Relaxed structures from a DFT study of Ge on N's site at the I2 stacking fault on (0001) in GaN (P63mc)

They can include metastable forms and reference structures, such as a clean host or a free molecule. Learned potentials proposed many of the starting structures, and made any amorphous part.

A guest at one site (Ga120GeN119, charge -1), relaxed in r2SCAN:
240
Lattice="9.551 -5.5143 0 0 11.0286 0 -1.5918 -0.9191 25.9299" pbc="T T T"
Ga 4.775 -2.757 0.011
Ga 7.959 -2.757 0.009
Ga -0.001 -0.001 0.012
Ga 3.183 0.003 0
Ga 6.368 0.003 0
Ga 1.594 2.755 0
Ga 7.957 2.755 -0.001
Ga 0.001 5.514 0.011
Ga 3.187 5.513 0
Ga 6.364 5.513 -0.001
Ga 1.592 8.271 0.009
N 4.776 2.757 1.949
N 4.775 -2.757 1.96
N 7.959 -2.757 1.959
N 0 0 1.961
N 3.183 0.001 1.954
N 6.368 0.001 1.953
N 1.592 2.756 1.954
N 7.958 2.756 1.953
N 0 5.514 1.96
N 3.185 5.514 1.953
N 6.366 5.514 1.953
N 1.592 8.271 1.959
Ga 6.367 -3.678 2.59
Ga 1.593 -0.919 2.591
Ga 4.776 -0.918 2.588
Ga 7.958 -0.919 2.591
Ga 0.001 1.839 2.591
Ga 3.185 1.839 2.587
Ga 6.367 1.838 2.587
Ga 1.593 4.594 2.588
Ga 4.776 4.594 2.587
Ga 7.957 4.594 2.588
Ga -0.001 7.353 2.59
Ga 3.184 7.351 2.591
N 6.368 -3.677 4.537
N 1.592 -0.919 4.539
N 4.776 -0.919 4.537
N 7.959 -0.919 4.539
N 0 1.838 4.539
N 3.184 1.838 4.536
N 6.368 1.838 4.536
N 1.593 4.596 4.537
N 4.775 4.595 4.536
N 7.958 4.594 4.537
N 0 7.353 4.537
N 3.184 7.353 4.539
Ga 4.777 -2.758 5.175
Ga 7.958 -2.758 5.176
Ga -0.001 -0.001 5.175
Ga 3.184 0 5.174
Ga 6.368 0 5.176
Ga 1.592 2.757 5.174
Ga 4.776 2.757 5.174
Ga 7.96 2.756 5.175
Ga 0 5.515 5.175
Ga 3.184 5.515 5.175
Ga 6.367 5.515 5.175
Ga 1.591 8.271 5.176
N 4.778 -2.758 7.12
N 7.957 -2.759 7.121
N -0.003 -0.002 7.121
N 3.184 -0.002 7.12
N 6.371 -0.002 7.121
N 1.591 2.758 7.12
N 4.777 2.758 7.119
N 7.961 2.755 7.12
N 0.001 5.517 7.12
N 3.184 5.518 7.121
N 6.367 5.517 7.12
N 1.589 8.27 7.121
Ga 6.367 -3.676 7.771
Ga 1.59 -0.921 7.76
Ga 4.778 -0.921 7.76
Ga 7.965 -0.922 7.762
Ga -0.002 1.837 7.76
Ga 3.184 1.838 7.757
Ga 6.37 1.837 7.76
Ga 1.591 4.598 7.76
Ga 4.776 4.598 7.76
Ga 7.954 4.592 7.762
Ga 0 7.352 7.771
Ga 3.184 7.359 7.762
N 6.367 -3.676 9.719
N 1.587 -0.92 9.702
N 4.781 -0.92 9.702
N 7.974 -0.927 9.704
N -0.003 1.834 9.702
N 3.184 1.838 9.698
N 6.371 1.834 9.702
N 1.594 4.6 9.702
N 4.774 4.6 9.702
N 7.945 4.587 9.704
N 0 7.352 9.719
N 3.184 7.369 9.704
Ga -0.015 -0.008 10.333
Ga 3.184 -0.004 10.334
Ga 6.382 -0.008 10.333
Ga 1.589 2.759 10.334
Ga 4.779 2.759 10.334
Ga 3.184 5.531 10.333
Ga 4.777 -2.752 10.363
Ga 7.964 -2.761 10.363
Ga 7.955 2.754 10.363
Ga 0.005 5.512 10.363
Ga 6.362 5.512 10.363
Ga 1.591 8.277 10.363
N 7.968 -2.764 12.311
N 4.777 -2.746 12.311
N -0.031 -0.018 12.266
N 3.184 -0.003 12.271
N 6.399 -0.018 12.266
N 1.589 2.759 12.271
N 4.778 2.759 12.271
N 7.951 2.75 12.311
N 0.01 5.51 12.311
N 6.357 5.51 12.311
N 3.184 5.55 12.266
N 1.59 8.282 12.31
Ga 1.562 0.902 12.877
Ga 4.805 0.902 12.877
Ga 3.184 3.71 12.877
Ga 7.954 -4.604 12.958
Ga 3.184 -1.825 12.964
Ga 6.378 -1.838 12.958
Ga 7.965 0.91 12.958
Ga 0.011 3.67 12.964
Ga 6.356 3.67 12.964
Ga 1.597 6.443 12.958
Ga 4.771 6.443 12.958
Ga -0.01 9.19 12.958
N 1.536 0.887 14.787
N 4.832 0.887 14.788
N 3.184 3.741 14.787
N 7.951 -4.607 14.904
N 3.184 -1.819 14.917
N 6.382 -1.839 14.904
N 7.967 0.907 14.904
N 0.017 3.666 14.917
N 6.351 3.666 14.917
N 1.598 6.446 14.904
N 4.77 6.446 14.904
N -0.014 9.189 14.904
Ga 3.184 1.838 15.278
Ga 6.367 -3.676 15.552
Ga 1.579 -0.903 15.559
Ga 4.788 -0.903 15.559
Ga 7.975 -0.928 15.565
Ga 0.008 1.819 15.559
Ga 6.36 1.819 15.559
Ga 1.612 4.598 15.559
Ga 4.755 4.598 15.559
Ga 7.944 4.586 15.565
Ga 0 7.352 15.552
Ga 3.184 7.37 15.565
N 6.367 -3.676 17.5
N 1.52 -1.007 17.513
N 4.847 -1.007 17.513
N 7.988 -0.936 17.519
N -0.112 1.82 17.513
Ge 3.184 1.838 17.496
N 6.48 1.82 17.513
N 7.931 4.579 17.519
N 1.552 4.701 17.513
N 4.816 4.701 17.513
N 0 7.352 17.5
N 3.184 7.385 17.519
Ga 7.898 -4.621 18.159
Ga 6.42 -1.878 18.159
Ga 3.184 -1.797 18.151
Ga 1.384 0.799 18.249
Ga 4.983 0.799 18.249
Ga 8.02 0.893 18.159
Ga 0.036 3.655 18.151
Ga 6.332 3.655 18.151
Ga 3.184 3.916 18.249
Ga 1.584 6.499 18.159
Ga 4.783 6.499 18.159
Ga -0.053 9.151 18.159
N 7.943 -4.602 20.123
N 3.184 -1.828 20.121
N 6.382 -1.849 20.123
N 7.976 0.912 20.123
N 0.009 3.671 20.121
N 6.359 3.671 20.121
N 1.59 6.451 20.123
N 4.778 6.451 20.123
N -0.014 9.18 20.123
N 1.529 0.883 20.21
N 4.838 0.883 20.21
N 3.184 3.748 20.21
Ga 3.184 1.838 20.676
Ga 6.367 -3.676 20.766
Ga 1.581 -0.945 20.785
Ga 4.787 -0.945 20.785
Ga 7.967 -0.923 20.754
Ga -0.028 1.841 20.785
Ga 6.395 1.841 20.785
Ga 1.575 4.617 20.784
Ga 4.792 4.617 20.784
Ga 7.952 4.591 20.754
Ga 0 7.352 20.767
Ga 3.184 7.361 20.754
N 6.367 -3.676 22.722
N 1.591 -0.935 22.737
N 4.776 -0.935 22.737
N 7.958 -0.918 22.715
N -0.014 1.845 22.737
N 3.184 1.838 22.679
N 6.381 1.845 22.737
N 1.579 4.603 22.737
N 4.789 4.603 22.737
N 7.961 4.596 22.715
N 0 7.352 22.722
N 3.184 7.35 22.715
Ga 1.597 0.922 23.324
Ga 4.771 0.922 23.324
Ga 3.184 3.67 23.324
Ga 7.955 -4.598 23.356
Ga 3.184 -1.846 23.36
Ga 6.372 -1.84 23.355
Ga 7.963 0.916 23.356
Ga -0.006 3.68 23.36
Ga 6.374 3.68 23.36
Ga 1.592 6.438 23.355
Ga 4.775 6.438 23.355
Ga -0.004 9.188 23.356
N 7.957 -4.598 25.308
N 3.184 -1.84 25.311
N 6.371 -1.839 25.308
N 1.593 0.919 25.29
N 4.775 0.919 25.29
N 7.962 0.916 25.308
N -0.002 3.677 25.311
N 3.184 3.675 25.29
N 6.369 3.677 25.311
N 1.593 6.436 25.308
N 4.775 6.436 25.308
N -0.003 9.19 25.308
Ga 3.184 1.838 25.923

A guest at one site (Ga120GeN119, charge -1), relaxed in r2SCAN:
240
Lattice="9.551 -5.5143 0 0 11.0286 0 -1.5918 -0.9191 25.9299" pbc="T T T"
Ga 4.788 -2.764 0.002
Ga 7.979 -2.755 0
Ga 3.176 -0.017 0
Ga 1.573 2.76 0
Ga 4.763 2.75 0.002
Ga 7.948 2.773 0
Ga 0 5.529 0.002
Ga 6.375 5.497 0
Ga 1.604 8.287 0
Ge 0 0 1.934
N 6.368 0 1.941
N 3.184 5.515 1.941
N 4.804 -2.773 1.958
N 7.919 -2.651 1.953
N 3.296 -0.017 1.953
N 4.748 2.742 1.958
N 7.889 2.669 1.953
N 1.633 2.863 1.953
N 0 5.547 1.958
N 6.256 5.497 1.953
N 1.663 8.184 1.953
Ga 6.402 -3.696 2.592
Ga 4.837 -0.945 2.6
Ga 7.952 -0.853 2.6
Ga 3.15 1.819 2.592
Ga 6.315 1.799 2.6
Ga 4.715 4.57 2.6
Ga 1.6 4.661 2.6
Ga 3.237 7.313 2.6
Ga 0 7.393 2.592
Ga 1.799 -1.038 2.689
Ga 0.001 2.078 2.689
Ga 7.752 4.476 2.689
N 6.376 -3.68 4.561
N 1.655 -0.955 4.65
N 4.793 -0.926 4.564
N 7.958 -0.901 4.564
N 3.176 1.834 4.561
N 6.353 1.828 4.564
N 1.594 4.614 4.564
N 4.759 4.588 4.564
N 3.199 7.342 4.564
N 0 7.362 4.561
N 0.001 1.911 4.65
N 7.897 4.559 4.65
Ga 0 0 5.116
Ga 4.783 -2.761 5.195
Ga 7.943 -2.734 5.225
Ga 3.212 0.004 5.225
Ga 6.368 0 5.206
Ga 7.949 2.732 5.225
Ga 1.609 2.78 5.225
Ga 4.769 2.754 5.195
Ga 0 5.523 5.195
Ga 3.184 5.515 5.206
Ga 6.34 5.518 5.225
Ga 1.603 8.246 5.225
N 0 0 7.119
N 4.774 -2.756 7.155
N 7.946 -2.749 7.177
N 3.198 0.008 7.177
N 6.368 0 7.162
N 7.959 2.742 7.177
N 1.606 2.766 7.177
N 4.778 2.759 7.155
N 0 5.513 7.155
N 3.184 5.515 7.162
N 6.354 5.522 7.177
N 1.593 8.256 7.177
Ga 6.361 -3.672 7.8
Ga 1.587 -0.916 7.764
Ga 4.78 -0.922 7.796
Ga 7.96 -0.914 7.796
Ga 0 1.833 7.764
Ga 3.191 1.842 7.8
Ga 6.363 1.837 7.796
Ga 1.592 4.601 7.796
Ga 4.772 4.593 7.796
Ga 7.965 4.599 7.764
Ga 0 7.346 7.8
Ga 3.189 7.351 7.796
N 1.592 -0.918 9.729
N 4.779 -0.921 9.749
N 7.961 -0.915 9.748
N 0.001 1.838 9.729
N 6.364 1.838 9.749
N 1.591 4.599 9.749
N 4.774 4.593 9.749
N 7.96 4.596 9.73
N 3.188 7.352 9.748
N 6.366 -3.675 9.752
N 3.186 1.84 9.751
N 0 7.351 9.752
Ga 4.777 -2.757 10.38
Ga 7.963 -2.758 10.368
Ga 0 0 10.361
Ga 3.182 -0.002 10.368
Ga 6.368 0 10.377
Ga 1.589 2.757 10.368
Ga 4.775 2.757 10.38
Ga 7.959 2.761 10.368
Ga 0 5.516 10.38
Ga 3.184 5.515 10.377
Ga 6.37 5.512 10.368
Ga 1.593 8.276 10.368
N 4.776 -2.757 12.331
N 7.961 -2.757 12.324
N 0 0 12.319
N 3.183 -0.001 12.323
N 6.368 0 12.33
N 1.591 2.757 12.323
N 4.776 2.757 12.332
N 7.959 2.759 12.324
N 0 5.515 12.331
N 3.184 5.515 12.33
N 6.369 5.513 12.324
N 1.593 8.273 12.324
Ga 7.961 -4.596 12.958
Ga 3.184 -1.837 12.961
Ga 6.37 -1.839 12.961
Ga 1.591 0.919 12.957
Ga 4.775 0.918 12.961
Ga 7.959 0.922 12.962
Ga 0.001 3.676 12.961
Ga 3.182 3.676 12.961
Ga 6.368 3.677 12.963
Ga 1.592 6.436 12.961
Ga 4.778 6.432 12.962
Ga 0 9.192 12.958
N 7.96 -4.595 14.91
N 3.184 -1.837 14.911
N 6.369 -1.838 14.911
N 1.592 0.919 14.909
N 4.776 0.919 14.911
N 7.959 0.921 14.912
N 0.001 3.676 14.911
N 3.183 3.677 14.911
N 6.368 3.677 14.913
N 1.592 6.435 14.911
N 4.777 6.433 14.912
N 0 9.192 14.91
Ga 7.96 -0.919 15.55
Ga 3.184 1.838 15.549
Ga 3.184 7.353 15.55
Ga 6.369 -3.676 15.551
Ga 1.592 -0.919 15.551
Ga 4.776 -0.919 15.551
Ga 0 1.839 15.551
Ga 6.367 1.838 15.552
Ga 1.592 4.596 15.551
Ga 4.775 4.595 15.552
Ga 7.96 4.596 15.552
Ga 0.001 7.354 15.551
N 6.368 -3.674 17.497
N 1.594 -0.919 17.497
N 4.776 -0.919 17.495
N 7.96 -0.92 17.494
N 0.001 1.84 17.497
N 3.185 1.839 17.493
N 6.366 1.837 17.497
N 1.592 4.596 17.495
N 4.774 4.595 17.497
N 7.96 4.596 17.498
N 0.002 7.352 17.497
N 3.183 7.353 17.494
Ga 7.96 -4.593 18.138
Ga 3.187 -1.839 18.138
Ga 6.368 -1.835 18.139
Ga 1.594 0.921 18.133
Ga 4.773 0.918 18.139
Ga 7.96 0.917 18.134
Ga 0 3.68 18.138
Ga 3.181 3.675 18.139
Ga 6.366 3.676 18.138
Ga 1.595 6.433 18.139
Ga 4.774 6.435 18.134
Ga 0.002 9.19 18.138
N 7.96 -4.59 20.082
N 3.19 -1.841 20.081
N 6.368 -1.831 20.081
N 1.597 0.922 20.073
N 4.77 0.916 20.081
N 7.96 0.914 20.073
N 0 3.683 20.081
N 3.178 3.673 20.081
N 6.363 3.674 20.082
N 1.598 6.431 20.081
N 4.771 6.437 20.073
N 0.005 9.188 20.082
Ga 6.358 -3.67 20.716
Ga 1.602 -0.914 20.716
Ga 4.776 -0.919 20.737
Ga 7.96 -0.918 20.736
Ga 0.01 1.845 20.716
Ga 3.184 1.838 20.736
Ga 6.367 1.827 20.716
Ga 1.592 4.596 20.737
Ga 4.766 4.601 20.716
Ga 7.96 4.596 20.717
Ga 0.001 7.342 20.716
Ga 3.184 7.353 20.736
N 6.348 -3.663 22.651
N 1.613 -0.908 22.651
N 4.776 -0.919 22.68
N 7.96 -0.918 22.681
N 3.184 1.838 22.681
N 6.366 1.815 22.651
N 0.02 1.852 22.651
N 1.592 4.596 22.68
N 4.755 4.606 22.651
N 7.96 4.596 22.659
N 0.002 7.329 22.651
N 3.185 7.353 22.681
Ga 7.96 -4.559 23.255
Ga 3.187 -1.839 23.333
Ga 6.368 -1.835 23.333
Ga 1.589 0.918 23.333
Ga 4.774 0.918 23.333
Ga 7.96 0.923 23.333
Ga 0.001 3.679 23.333
Ga 3.182 3.675 23.333
Ga 6.337 3.659 23.255
Ga 1.595 6.432 23.333
Ga 4.779 6.432 23.333
Ga 0.031 9.173 23.255
N 7.96 -4.527 25.164
N 6.309 3.643 25.164
N 0.059 9.157 25.164
N 3.192 -1.845 25.276
N 6.371 -1.827 25.276
N 1.578 0.911 25.284
N 4.765 0.916 25.276
N 7.96 0.936 25.284
N -0.002 3.688 25.276
N 3.176 3.669 25.276
N 1.603 6.431 25.276
N 4.79 6.426 25.284
Ga 7.96 4.596 25.645
Ga 4.776 -0.919 25.924
Ga 1.592 4.596 25.924

A guest at one site (Ga120GeN119, charge -1), relaxed in r2SCAN:
240
Lattice="9.551 -5.5143 0 0 11.0286 0 -1.5918 -0.9191 25.9299" pbc="T T T"
Ga 7.898 -2.731 0.008
Ga 0.034 0.02 0
Ga 6.333 0.02 0
Ga 9.498 0.039 0.008
Ga 8.02 2.783 0.008
Ga 3.184 5.474 0
Ga 6.42 5.554 0.008
Ga 1.584 8.206 0.008
Ga 4.783 8.206 0.008
Ga 3.183 -0.239 0.097
Ga 1.384 2.876 0.097
Ga 4.983 2.877 0.097
N 4.777 -2.775 1.972
N 7.942 -2.75 1.972
N 0.008 0.005 1.969
N 6.359 0.005 1.969
N 7.976 2.764 1.972
N -0.015 5.525 1.972
N 3.184 5.505 1.969
N 6.382 5.525 1.972
N 1.59 8.253 1.972
N 3.183 -0.073 2.058
N 1.529 2.793 2.058
N 4.838 2.793 2.058
Ga 3.184 1.838 2.524
Ga 6.367 -3.676 2.614
Ga 1.575 -0.941 2.633
Ga 4.792 -0.941 2.633
Ga 7.952 -0.915 2.602
Ga -0.028 1.835 2.633
Ga 6.395 1.835 2.633
Ga 1.581 4.621 2.633
Ga 4.786 4.621 2.633
Ga 7.966 4.599 2.602
Ga 3.184 7.344 2.602
Ga 0 7.352 2.614
N 3.184 1.838 4.527
N 6.367 -3.676 4.57
N 1.578 -0.927 4.585
N 4.789 -0.927 4.585
N 7.961 -0.92 4.564
N -0.014 1.831 4.585
N 6.381 1.831 4.585
N 1.591 4.611 4.585
N 4.776 4.611 4.585
N 7.957 4.594 4.563
N 0 7.352 4.57
N 3.184 7.354 4.564
Ga 4.775 -2.762 5.204
Ga 7.955 -2.754 5.204
Ga -0.007 -0.004 5.208
Ga 3.183 0.006 5.172
Ga 6.374 -0.004 5.208
Ga 1.597 2.754 5.172
Ga 4.77 2.754 5.172
Ga 7.963 2.76 5.204
Ga -0.005 5.516 5.203
Ga 3.183 5.522 5.208
Ga 6.372 5.516 5.204
Ga 1.592 8.267 5.204
N 3.183 0.001 7.137
N 1.592 2.757 7.137
N 4.774 2.757 7.137
N 4.774 -2.76 7.156
N 7.957 -2.755 7.156
N -0.002 -0.001 7.159
N 6.369 -0.001 7.159
N 7.961 2.76 7.156
N -0.003 5.515 7.156
N 3.183 5.516 7.159
N 6.371 5.515 7.156
N 1.593 8.268 7.156
Ga 6.367 -3.676 7.787
Ga 1.595 -0.918 7.777
Ga 4.772 -0.918 7.777
Ga 7.958 -0.919 7.789
Ga 0.003 1.84 7.778
Ga 3.183 1.838 7.771
Ga 6.365 1.841 7.777
Ga 1.591 4.592 7.777
Ga 4.776 4.592 7.777
Ga 7.96 4.596 7.789
Ga 0 7.352 7.787
Ga 3.184 7.352 7.789
N 6.367 -3.676 9.737
N 1.593 -0.918 9.731
N 4.774 -0.919 9.731
N 7.959 -0.919 9.738
N 0.001 1.839 9.731
N 3.183 1.838 9.727
N 6.367 1.839 9.731
N 1.591 4.594 9.731
N 4.776 4.594 9.731
N 7.959 4.595 9.739
N 0 7.352 9.737
N 3.183 7.353 9.738
Ga 4.775 -2.756 10.366
Ga 7.96 -2.758 10.366
Ga 0.001 0.001 10.365
Ga 3.183 0.001 10.364
Ga 6.366 0.001 10.363
Ga 1.593 2.756 10.364
Ga 4.774 2.757 10.362
Ga 7.958 2.756 10.366
Ga 0.001 5.513 10.366
Ga 3.184 5.513 10.363
Ga 6.366 5.514 10.366
Ga 1.592 8.273 10.366
N 4.775 -2.756 12.317
N 7.96 -2.758 12.316
N 0 0 12.317
N 3.184 0.001 12.316
N 6.367 0 12.315
N 1.592 2.757 12.316
N 4.774 2.757 12.313
N 7.959 2.757 12.317
N 0.001 5.514 12.317
N 3.184 5.514 12.315
N 6.366 5.514 12.317
N 1.592 8.273 12.316
Ga 7.959 -4.595 12.955
Ga 3.183 -1.838 12.955
Ga 6.368 -1.838 12.952
Ga 1.592 0.919 12.955
Ga 4.776 0.92 12.954
Ga 7.959 0.919 12.954
Ga 0 3.676 12.955
Ga 3.184 3.676 12.954
Ga 6.366 3.676 12.952
Ga 1.592 6.434 12.952
Ga 4.775 6.434 12.954
Ga -0.001 9.19 12.955
N 7.957 -4.595 14.902
N 3.184 -1.839 14.902
N 6.368 -1.838 14.898
N 1.592 0.919 14.904
N 4.777 0.92 14.902
N 7.959 0.919 14.9
N -0.001 3.677 14.902
N 3.185 3.677 14.902
N 6.366 3.676 14.898
N 1.592 6.435 14.898
N 4.775 6.434 14.9
N -0.001 9.189 14.902
Ga 6.364 -3.674 15.546
Ga 1.591 -0.921 15.546
Ga 4.778 -0.92 15.541
Ga 7.956 -0.918 15.546
Ga -0.002 1.839 15.546
Ga 3.185 1.839 15.546
Ga 6.37 1.84 15.546
Ga 1.592 4.598 15.541
Ga 4.778 4.597 15.546
Ga 7.956 4.594 15.541
Ga 0 7.349 15.546
Ga 3.183 7.35 15.546
N 6.361 -3.673 17.489
N 1.592 -0.924 17.489
N 4.78 -0.922 17.481
N 7.953 -0.916 17.489
N -0.005 1.841 17.489
N 3.188 1.841 17.489
N 6.373 1.842 17.489
N 1.592 4.601 17.481
N 4.781 4.599 17.489
N 7.954 4.593 17.481
N 0 7.346 17.489
N 3.183 7.346 17.489
Ga 7.949 -4.6 18.124
Ga 3.193 -1.844 18.124
Ga 6.367 -1.838 18.144
Ga 1.592 0.919 18.125
Ga 4.785 0.914 18.124
Ga 7.959 0.919 18.144
Ga -0.001 3.688 18.124
Ga 3.184 3.688 18.124
Ga 6.367 3.676 18.144
Ga 1.592 6.433 18.144
Ga 4.775 6.433 18.144
Ga -0.01 9.184 18.124
N 7.938 -4.606 20.058
N 3.203 -1.851 20.058
N 6.367 -1.838 20.089
N 1.592 0.919 20.066
N 4.796 0.909 20.058
N 7.959 0.919 20.088
N -0.002 3.7 20.058
N 3.185 3.7 20.058
N 6.368 3.676 20.089
N 1.592 6.433 20.089
N 4.775 6.433 20.088
N -0.02 9.177 20.058
Ga 6.365 -3.675 20.74
Ga 1.592 -0.955 20.663
Ga 4.772 -0.917 20.74
Ga 7.957 -0.917 20.74
Ga 6.37 1.839 20.74
Ga -0.031 1.856 20.663
Ga 3.214 1.856 20.663
Ga 1.592 4.592 20.74
Ga 4.778 4.597 20.74
Ga 7.962 4.597 20.74
Ga 0 7.35 20.74
Ga 3.184 7.35 20.74
N 1.592 -0.987 22.572
N -0.059 1.872 22.572
N 3.242 1.872 22.572
N 6.359 -3.668 22.684
N 4.761 -0.911 22.692
N 7.948 -0.916 22.684
N 6.375 1.846 22.684
N 1.592 4.579 22.692
N 4.786 4.598 22.684
N 7.973 4.603 22.692
N 0.003 7.342 22.684
N 3.181 7.342 22.684
Ga 1.592 0.919 23.053
Ga 7.967 -4.578 23.338
Ga 3.165 -1.84 23.338
Ga 6.355 -1.831 23.34
Ga 4.768 0.937 23.338
Ga 7.959 0.919 23.332
Ga -0.011 3.661 23.338
Ga 3.195 3.661 23.338
Ga 6.38 3.683 23.34
Ga 1.592 6.419 23.34
Ga 4.775 6.433 23.332
Ga 0.019 9.188 23.338
N 7.847 -4.578 25.291
N 3.224 -1.944 25.291
N 6.339 -1.822 25.295
Ge 1.592 0.919 25.272
N 4.888 0.936 25.291
N 7.959 0.919 25.279
N 6.395 3.692 25.295
N -0.071 3.764 25.291
N 3.255 3.765 25.291
N 1.592 6.401 25.295
N 4.775 6.433 25.279
N -0.041 9.085 25.291
